Relaxed surfaces of Cs2Si2Te2Se3 (P213)

Miller indices refer to the conventional cell with roughly a = 14.1 Å. A slab's termination, or an adsorbate's site, needn't be the most stable one. Unless it was free, the lattice is the bulk crystal's, which may come from another functional.

A (110) slab (32 Cs, 48 Se, 32 Si and 32 Te atoms), relaxed in r2SCAN+rVV10 with the first 102 atoms held:
144
Lattice="14.0978 0 0 0 19.9373 0 0 0 39.1026" pbc="T T F"
Cs 2.833 6.593 12.515
Se 5.094 16.795 12.846
Cs 11.171 0 12.92
Se 5.201 13.035 12.922
Te 13.181 7.313 13.242
Si 7.326 16.868 13.412
Cs 1.449 12.365 13.494
Si 7.458 13.131 13.505
Cs 11.264 15.393 13.684
Se 9.004 5.756 13.917
Se 5.456 4.414 14.029
Si 6.771 6.321 13.99
Te 0.917 16.12 14.403
Se 0.757 19.861 14.37
Te 0.821 3.885 14.471
Te 7.87 11.068 14.663
Te 7.966 18.77 14.731
Se 7.806 15.029 14.764
Si 13.82 8.631 15.144
Se 12.505 10.539 15.105
Se 1.955 9.197 15.217
Cs 4.216 19.497 15.45
Si 0.409 1.822 15.629
Cs 8.498 2.588 15.64
Si 0.277 18.022 15.722
Te 6.132 7.64 15.892
Se 12.25 1.918 16.212
Cs 4.122 14.953 16.214
Se 12.143 18.095 16.288
Cs 9.882 8.36 16.619
Se 13.341 7.28 16.983
Te 4.577 11.198 16.991
Cs 2.927 5.829 17.059
Si 12.853 11.729 17.059
Te 11.468 13.687 17.059
Si 2.3 10.454 17.152
Se 0.979 12.357 17.195
Si 11.798 0.093 17.544
Se 1.785 1.819 17.493
Se 1.593 17.983 17.629
Cs 7.875 12.997 18.038
Te 6.228 17.541 18.159
Te 9.678 4.984 18.325
Te 9.521 19.869 18.288
Si 1.245 0 18.819
Si 13.689 8.539 18.882
Se 12.313 10.403 18.878
Cs 13.271 4.006 19.015
Se 1.848 9.121 18.977
Se 13.119 0.136 19.448
Cs 12.649 16.372 19.456
Cs 5.6 8.55 19.647
Se 6.07 4.849 19.655
Cs 6.222 0.979 20.087
Se 8.897 15.8 20.126
Se 5.264 14.519 20.225
Si 6.64 16.383 20.221
Si 8.294 4.984 20.283
Te 2.63 0 20.778
Te 2.472 5.052 20.815
Te 13.277 7.381 20.944
Cs 0.827 11.925 21.065
Se 8.642 6.939 21.473
Se 8.834 3.166 21.609
Si 4.749 4.891 21.558
Se 8.028 12.564 21.908
Te 4.419 11.234 22.043
Si 5.804 13.193 22.043
Si 9.349 14.468 21.951
Cs 9.976 19.093 22.043
Te 11.626 13.724 22.111
Se 6.292 17.642 22.119
Cs 2.833 16.562 22.484
Se 5.094 6.826 22.815
Se 5.201 3.066 22.891
Cs 11.171 9.969 22.888
Te 13.181 17.281 23.211
Si 7.326 6.9 23.381
Cs 1.449 2.396 23.462
Si 7.458 3.162 23.473
Cs 11.264 5.425 23.653
Se 9.004 15.724 23.885
Se 5.456 14.383 23.998
Si 6.771 16.29 23.959
Se 0.757 9.893 24.339
Te 0.917 6.152 24.372
Te 0.821 13.853 24.44
Te 7.87 1.099 24.632
Se 7.806 5.06 24.733
Te 7.966 8.801 24.699
Se 12.505 0.57 25.073
Si 13.82 18.6 25.113
Se 1.955 19.166 25.186
Cs 4.216 9.528 25.419
Si 0.409 11.791 25.598
Cs 8.498 12.557 25.609
Si 0.277 8.053 25.691
Te 6.132 17.609 25.86
Cs 4.122 4.984 26.183
Se 12.25 11.886 26.181
Se 12.143 8.127 26.257
Cs 9.882 18.328 26.588
Te 6.066 7.796 8.364
Te 9.783 15.029 8.401
Se 6.127 14.966 9.711
Cs 6.024 11.317 9.779
Cs 6.142 18.709 9.821
Se 8.85 5.769 10.105
Se 5.222 4.57 10.24
Si 6.63 6.419 10.232
Si 8.373 14.979 10.291
Te 2.517 14.737 10.725
Cs 0.9 2.415 11.034
Se 8.815 13.129 11.634
Si 4.75 14.863 11.571
Se 8.722 16.896 11.578
Te 4.348 1.3 12.039
Se 7.981 2.583 11.97
Si 5.778 3.263 12.039
Si 9.3 4.484 11.951
Cs 9.829 8.93 11.978
Te 11.58 3.714 12.096
Se 6.285 7.655 12.162
Se 13.334 17.266 26.941
Te 4.531 1.27 27.006
Si 12.827 1.722 27.064
Se 0.932 2.401 27.133
Te 11.397 3.684 27.063
Cs 2.78 15.991 27.125
Si 2.251 0.5 27.152
Se 1.674 8.025 27.525
Si 11.799 10.059 27.532
Se 1.766 11.793 27.469
Cs 7.949 2.569 28.069
Te 9.566 10.185 28.378
Si 1.324 9.943 28.811
Se 12.27 0.415 28.863
Si 13.679 18.502 28.87
Se 1.801 19.152 28.997
Cs 13.191 6.213 29.281
Cs 13.073 13.605 29.323
Se 13.176 9.955 29.392
Te 2.734 9.892 30.701
Te 13.115 17.126 30.739

A (110) slab (32 Cs, 48 Se, 32 Si and 32 Te atoms), relaxed in r2SCAN+rVV10 with the first 114 atoms held:
144
Lattice="14.0978 0 0 0 19.9373 0 0 0 40.4212" pbc="T T F"
Te 4.577 1.229 12.666
Si 12.853 1.76 12.734
Te 11.468 3.719 12.734
Cs 2.927 15.798 12.734
Se 13.341 17.248 12.658
Si 2.3 0.485 12.827
Se 0.979 2.389 12.87
Si 11.798 10.062 13.219
Se 1.785 11.787 13.168
Se 1.593 8.014 13.304
Cs 7.875 3.028 13.713
Te 6.228 7.572 13.834
Te 9.521 9.901 13.963
Te 9.678 14.953 14
Si 1.245 9.969 14.494
Se 12.313 0.434 14.553
Si 13.689 18.507 14.557
Cs 13.271 13.974 14.69
Se 1.848 19.09 14.652
Cs 12.649 6.403 15.131
Se 13.119 10.104 15.123
Se 6.07 14.817 15.33
Cs 5.6 18.518 15.322
Se 8.897 5.831 15.801
Cs 6.222 10.947 15.762
Se 5.264 4.55 15.9
Si 6.64 6.414 15.896
Si 8.294 14.953 15.958
Te 2.63 9.969 16.453
Te 2.472 15.021 16.49
Te 13.277 17.349 16.619
Cs 0.827 1.956 16.74
Se 8.642 16.907 17.148
Si 4.749 14.86 17.233
Se 8.834 13.134 17.284
Se 8.028 2.596 17.583
Si 9.349 4.499 17.626
Te 4.419 1.266 17.718
Si 5.804 3.224 17.718
Cs 9.976 9.124 17.718
Te 11.626 3.755 17.786
Se 6.292 7.673 17.794
Cs 2.833 6.593 18.159
Se 5.094 16.795 18.49
Cs 11.171 0 18.563
Se 5.201 13.035 18.566
Te 13.181 7.313 18.886
Cs 1.449 12.365 19.137
Si 7.458 13.131 19.148
Si 7.326 16.868 19.056
Cs 11.264 15.393 19.328
Se 9.004 5.756 19.56
Si 6.771 6.321 19.634
Se 5.456 4.414 19.673
Te 0.917 16.12 20.047
Se 0.757 19.861 20.014
Te 0.821 3.885 20.115
Te 7.87 11.068 20.307
Se 7.806 15.029 20.408
Te 7.966 18.77 20.374
Se 12.505 10.539 20.748
Si 13.82 8.631 20.788
Se 1.955 9.197 20.861
Cs 4.216 19.497 21.094
Si 0.409 1.822 21.273
Cs 8.498 2.588 21.284
Si 0.277 18.022 21.366
Te 6.132 7.64 21.535
Se 12.25 1.918 21.856
Cs 4.122 14.953 21.858
Se 12.143 18.095 21.931
Cs 9.882 8.36 22.263
Se 13.341 7.28 22.627
Te 4.577 11.198 22.635
Cs 2.927 5.829 22.703
Si 12.853 11.729 22.703
Te 11.468 13.687 22.703
Si 2.3 10.454 22.796
Se 0.979 12.357 22.838
Se 1.785 1.819 23.137
Si 11.798 0.093 23.188
Se 1.593 17.983 23.273
Cs 7.875 12.997 23.682
Te 6.228 17.541 23.802
Te 9.521 19.869 23.932
Te 9.678 4.984 23.968
Si 1.245 0 24.463
Si 13.689 8.539 24.525
Se 12.313 10.403 24.521
Se 1.848 9.121 24.621
Cs 13.271 4.006 24.659
Se 13.119 0.136 25.091
Cs 12.649 16.372 25.099
Se 6.07 4.849 25.298
Cs 5.6 8.55 25.291
Cs 6.222 0.979 25.731
Se 8.897 15.8 25.769
Si 8.294 4.984 25.927
Se 5.264 14.519 25.868
Si 6.64 16.383 25.865
Te 2.63 0 26.422
Te 2.472 5.052 26.458
Te 13.277 7.381 26.588
Cs 0.827 11.925 26.708
Se 8.642 6.939 27.117
Si 4.749 4.891 27.202
Se 8.834 3.166 27.253
Se 8.028 12.564 27.551
Si 9.349 14.468 27.594
Te 4.419 11.234 27.687
Si 5.804 13.193 27.687
Cs 9.976 19.093 27.687
Te 11.626 13.724 27.755
Se 6.292 17.642 27.763
Cs 2.468 16.565 8.245
Te 13.165 17.549 8.752
Cs 12.953 3.664 9.267
Te 1.233 6.335 10.004
Se 0.826 9.969 10.042
Te 0.975 13.822 10.13
Si 13.759 18.602 10.822
Se 12.412 0.54 10.855
Se 1.896 19.252 10.857
Si 0.321 8.144 11.348
Cs 4.151 9.61 11.335
Si 0.371 11.815 11.324
Se 12.201 8.128 11.942
Se 12.245 11.914 11.901
Cs 3.53 4.938 12.67
Cs 10.579 10.015 27.751
Se 5.196 3.039 28.52
Se 5.152 6.825 28.479
Si 7.42 3.138 29.097
Cs 11.2 5.343 29.087
Si 7.37 6.809 29.073
Se 5.363 14.413 29.567
Se 8.945 15.638 29.564
Si 6.71 16.289 29.599
Te 8.024 1.131 30.291
Se 7.875 4.983 30.379
Te 8.282 8.618 30.418
Cs 5.904 11.289 31.154
Te 6.116 17.341 31.669
Cs 9.517 18.325 32.177

A (100) slab (16 Cs, 24 Se, 16 Si and 16 Te atoms), relaxed in r2SCAN+rVV10 with the first 36 atoms held:
72
Lattice="14.0978 0 0 0 14.0978 0 0 0 32.583" pbc="T T F"
Si 9.349 13.689 13.044
Si 6.771 2.3 13.176
Se 9.004 1.848 13.524
Te 6.132 4.577 13.588
Cs 9.882 5.6 13.594
Se 12.313 8.642 13.746
Te 11.626 13.277 13.684
Si 5.804 12.853 14.012
Cs 0.827 11.264 14.216
Se 8.028 12.313 14.36
Se 5.456 0.979 14.552
Se 13.341 5.094 14.615
Se 1.848 7.806 14.722
Si 13.689 7.326 15.067
Te 0.821 0.917 15.239
Te 4.419 11.468 15.397
Cs 5.6 7.875 15.6
Cs 2.927 4.122 15.694
Cs 11.171 11.171 16.889
Cs 8.498 0.827 16.983
Te 9.678 4.419 17.186
Te 13.277 7.966 17.344
Si 0.409 0.277 17.516
Se 12.25 0.757 17.861
Se 8.642 8.028 18.031
Se 0.757 12.143 17.968
Se 6.07 5.264 18.223
Cs 13.271 4.216 18.367
Si 8.294 5.804 18.571
Se 1.785 1.593 18.837
Te 2.472 6.228 18.899
Te 7.966 11.626 18.995
Cs 4.216 12.649 18.989
Se 5.094 8.897 19.059
Si 7.326 9.349 19.407
Si 4.749 6.64 19.538
Te 6.216 13.32 8.157
Cs 9.825 2.846 10.076
Cs 12.642 12.778 10.142
Te 11.155 9.4 10.156
Cs 7.279 9.994 10.197
Si 6.652 13.853 10.432
Se 8.905 13.332 10.812
Se 6.332 1.993 10.916
Se 12.433 5.986 11.009
Se 0.851 8.818 11.118
Si 12.76 8.214 11.515
Se 5.261 12.571 11.779
Te 13.238 2.426 11.873
Se 1.927 5.248 11.941
Te 4.496 8.103 11.935
Cs 2.919 1.645 11.978
Si 13.824 4.735 12.344
Si 2.235 7.502 12.449
Si 11.863 0.453 20.134
Si 0.274 11.784 20.239
Te 9.602 1.054 20.648
Cs 11.179 8.693 20.605
Se 12.171 12.297 20.642
Te 0.859 9.474 20.71
Se 8.837 5.522 20.804
Si 1.337 1.165 21.068
Se 13.247 1.77 21.465
Se 1.665 13.035 21.574
Se 7.765 9.042 21.667
Se 5.193 6.283 21.771
Si 7.446 6.805 22.151
Te 2.943 2.351 22.427
Cs 6.819 2.945 22.386
Cs 1.456 5.729 22.441
Cs 4.273 9.895 22.507
Te 7.882 6.271 24.426

A (111) slab (32 Cs, 48 Se, 32 Si and 32 Te atoms), relaxed in r2SCAN+rVV10 with the first 66 atoms held:
144
Lattice="19.9373 0 0 9.9687 17.2662 0 0 0 32.7199" pbc="T T F"
Cs 13.534 3.189 12.956
Cs 5.963 3.951 12.956
Cs 10.409 10.126 12.956
Si 21.367 4.37 13.088
Si 13.038 13.843 13.088
Si 25.407 16.32 13.088
Se 9.833 3.577 13.221
Se 11.923 6.727 13.221
Se 8.15 6.962 13.221
Si 19.452 7.58 13.24
Si 23.584 13.056 13.24
Si 16.775 13.897 13.24
Cs 24.077 8.145 13.526
Cs 14.953 9.608 13.526
Cs 20.782 16.779 13.526
Si 9.969 5.755 13.992
Te 18.708 9.532 14.423
Te 22.266 11.436 14.423
Te 18.838 13.565 14.423
Te 16.182 0.82 14.534
Te 2.588 2.842 14.534
Se 20.784 6.157 14.469
Se 14.877 13.454 14.469
Te 11.136 13.604 14.534
Se 24.15 14.921 14.469
Cs 0 0 14.905
Cs 17.981 4.118 15.584
Cs 27.318 13.513 15.584
Cs 14.513 16.901 15.584
Te 12.625 1.455 16.329
Te 4.916 5.605 16.329
Te 12.365 10.206 16.329
Te 9.969 5.755 16.391
Cs 21.356 8.833 17.182
Cs 16.909 11.621 17.182
Cs 21.546 14.078 17.182
Se 15.387 8.226 17.46
Se 25.057 9.213 17.46
Se 19.367 17.094 17.46
Cs 7.572 3.242 17.901
Cs 13.344 4.937 17.901
Cs 8.99 9.088 17.901
Se 20.013 2.171 18.217
Se 11.811 16.115 18.217
Se 27.988 16.247 18.217
Si 11.306 0.879 18.251
Te 16.052 2.165 18.336
Te 3.817 2.282 18.336
Si 5.077 7.035 18.251
Si 13.523 9.352 18.251
Te 10.036 12.82 18.336
Te 18.672 6.486 18.457
Te 24.922 12.927 18.457
Te 16.218 15.119 18.457
Si 1.915 0.999 19.044
Si 18.115 1.159 19.044
Si 9.876 15.108 19.044
Si 16.713 7.617 19.257
Si 24.922 10.666 19.257
Si 18.177 16.25 19.257
Se 23.08 6.591 19.476
Se 14.106 11.249 19.476
Se 22.626 16.692 19.476
Se 10.74 2.66 19.6
Se 6.902 6.635 19.6
Se 12.264 7.971 19.6
Te 22.332 7.502 8.16
Te 15.269 11.442 8.16
Te 22.212 15.589 8.16
Cs 13.747 1.805 8.319
Cs 4.658 4.458 8.319
Cs 11.5 11.003 8.319
Se 19.442 5.451 9.361
Se 25.433 14.112 9.361
Se 14.937 14.97 9.361
Cs 17.412 8.506 9.479
Cs 23.802 10.826 9.479
Cs 18.598 15.2 9.479
Te 10.368 1.343 10.142
Se 8.104 4.634 10.096
Se 11.872 4.701 10.096
Si 21.257 6.627 10.131
Te 5.947 7.616 10.142
Se 9.93 7.931 10.096
Te 13.59 8.308 10.142
Si 15.048 12.81 10.131
Si 23.507 15.096 10.131
Te 5.17 1.37 10.301
Te 16.166 3.793 10.301
Te 8.57 12.103 10.301
Si 9.999 3.605 10.892
Si 8.091 6.804 10.892
Si 11.816 6.857 10.892
Si 18.208 4.703 11.151
Si 26.697 13.417 11.151
Si 14.907 16.412 11.151
Se 22.654 5.226 11.376
Se 20.654 8.42 11.45
Se 13.136 12.301 11.376
Se 16.902 12.436 11.45
Se 22.256 13.677 11.45
Se 24.022 17.005 11.376
Se 19.506 3.224 12.362
Se 27.329 15.281 12.362
Se 12.977 16.027 12.362
Se 17.56 6.455 12.543
Se 25.505 11.98 12.543
Se 16.747 16.098 12.543
Se 17.323 9.522 20.45
Se 22.967 10.241 20.45
Se 19.523 14.769 20.45
Se 7.605 0.728 20.65
Se 15.505 6.222 20.65
Se 6.797 10.316 20.65
Cs 20.349 4.312 21.042
Cs 13.497 14.754 21.042
Cs 25.966 15.467 21.042
Si 23.014 8.059 21.25
Si 15.409 10.572 21.25
Si 21.388 15.902 21.25
Se 1.95 0.965 21.364
Se 18.127 1.206 21.364
Si 9.496 1.856 21.405
Si 13.582 7.296 21.405
Si 6.828 8.114 21.405
Se 9.829 15.095 21.364
Cs 13.944 2.429 21.59
Cs 5.1 3.976 21.59
Cs 10.862 10.861 21.59
Cs 19.937 11.511 21.976
Si 0 0 22.199
Se 10.822 0.387 22.63
Se 4.892 7.7 22.63
Se 14.191 9.179 22.63
Te 21.071 7.825 22.701
Te 16.179 12.372 22.701
Te 22.562 14.335 22.701
Te 8.736 3.633 22.788
Te 12.423 5.749 22.788
Te 8.747 7.885 22.788
Cs 17.273 7.532 23.493
Cs 24.715 11.193 23.493
Cs 17.824 15.808 23.493
Te 0 0 24.568

A (201) slab (32 Cs, 48 Se, 32 Si and 32 Te atoms), relaxed in r2SCAN+rVV10 with the first 92 atoms held:
144
Lattice="14.0978 0 0 0 31.5236 0 0 0 32.893" pbc="T T F"
Se 13.341 13.187 12.496
Cs 8.498 8.311 12.706
Si 6.64 22.847 12.689
Se 8.897 22.264 12.783
Si 0.409 7.581 12.937
Te 7.966 4.461 13.031
Cs 2.927 11.835 13.027
Cs 11.264 0.926 13.105
Se 5.201 29.972 13.128
Se 12.313 16.749 13.306
Se 5.264 21.079 13.282
Cs 4.216 5.378 13.483
Se 12.25 7.856 13.46
Te 0.917 1.844 13.558
Cs 9.976 25.994 13.561
Si 7.458 30.247 13.651
Se 1.848 15.565 13.805
Si 13.689 14.981 13.899
Cs 1.449 29.517 13.883
Se 6.292 24.642 14.092
Se 7.806 0.922 14.245
Si 0.277 4.065 14.207
Te 9.678 11.433 14.495
Cs 5.6 15.234 14.622
Se 12.143 4.313 14.721
Se 1.785 8.167 14.707
Cs 2.833 23.732 14.779
Cs 0.827 18.884 14.899
Si 9.349 21.577 14.936
Te 13.181 24.645 15.241
Si 11.798 6.546 15.301
Te 11.626 20.922 15.323
Si 5.804 20.397 15.427
Te 7.87 28.657 15.402
Cs 13.271 10.723 15.459
Se 8.028 19.758 15.497
Cs 4.122 1.309 15.645
Se 6.07 11.725 15.8
Se 1.593 4.631 16.029
Te 4.419 18.539 16.046
Se 12.505 28.294 15.988
Te 9.521 6.629 16.058
Te 13.277 14.535 16.222
Si 6.771 23.941 16.264
Si 8.294 12.053 16.353
Se 9.004 23.381 16.374
Si 1.245 6.861 16.54
Se 1.955 27.057 16.519
Si 13.82 26.497 16.629
Te 6.228 4.379 16.671
Te 11.468 0.376 16.847
Te 2.472 12.285 16.835
Se 8.642 14.283 16.864
Se 5.456 22.144 16.905
Se 13.119 7.189 17.094
Cs 11.171 17.605 17.248
Cs 6.222 8.191 17.434
Se 0.979 30.68 17.396
Te 0.821 21.781 17.491
Si 12.853 30.041 17.466
Si 4.749 12.368 17.592
Te 4.577 29.516 17.57
Te 6.132 25.793 17.652
Cs 7.875 0.03 17.994
Si 2.3 28.861 17.957
Cs 9.882 26.706 18.114
Se 8.834 10.747 18.186
Se 5.094 14.601 18.172
Cs 12.649 3.68 18.271
Te 2.63 7.481 18.398
Se 0.757 17.992 18.648
Si 7.326 14.849 18.686
Se 13.341 25.796 18.801
Si 6.64 3.933 18.994
Cs 8.498 20.921 19.01
Se 8.897 3.35 19.088
Si 0.409 20.191 19.242
Te 7.966 17.07 19.335
Cs 2.927 24.444 19.332
Se 5.201 11.058 19.433
Cs 11.264 13.536 19.41
Se 5.264 2.165 19.587
Se 12.313 29.358 19.611
Cs 4.216 17.988 19.788
Se 12.25 20.466 19.765
Cs 9.976 7.08 19.866
Te 0.917 14.453 19.862
Si 7.458 11.333 19.956
Se 1.848 28.174 20.11
Cs 1.449 10.603 20.187
Si 13.689 27.591 20.204
Se 6.292 5.727 20.397
Te 9.858 30.242 8.348
Te 13.15 11.988 8.952
Se 6.142 30.804 9.473
Se 12.569 15.641 9.657
Si 8.376 30.976 10.031
Se 1.974 14.409 10.2
Si 13.841 13.819 10.286
Te 6.166 23.432 10.416
Te 11.268 19.064 10.486
Se 8.726 1.684 10.612
Cs 6.072 27.417 10.588
Te 2.53 30.823 10.551
Cs 7.341 19.466 10.686
Cs 11.401 4.688 11.08
Si 12.874 17.362 11.128
Se 0.98 18.072 11.096
Te 0.844 9.114 11.17
Si 4.769 31.298 11.257
Te 4.623 16.811 11.395
Cs 10.068 14.132 11.614
Si 2.283 16.207 11.603
Se 5.089 2.014 11.867
Cs 12.615 22.112 11.911
Se 8.823 29.648 11.907
Si 7.325 2.216 12.346
Se 0.76 5.374 12.364
Se 7.809 13.54 20.529
Si 0.276 16.699 20.547
Se 12.138 16.9 21.026
Se 1.774 20.789 20.986
Cs 5.566 28.326 20.982
Si 9.331 2.707 21.29
Cs 3.019 4.782 21.28
Te 11.672 2.103 21.498
Si 11.818 19.14 21.636
Te 7.893 9.8 21.723
Se 8.028 0.842 21.797
Si 5.825 1.552 21.765
Cs 4.352 14.226 21.813
Cs 0.292 30.972 22.207
Se 1.677 17.23 22.281
Te 9.579 19.615 22.342
Cs 13.121 23.02 22.305
Te 4.22 31.374 22.407
Te 13.215 27.005 22.477
Si 6.792 5.095 22.607
Se 9.023 4.505 22.693
Si 1.327 19.462 22.862
Se 5.52 3.273 23.236
Se 13.191 19.633 23.42
Te 6.102 6.926 23.941
Te 2.809 20.196 24.545
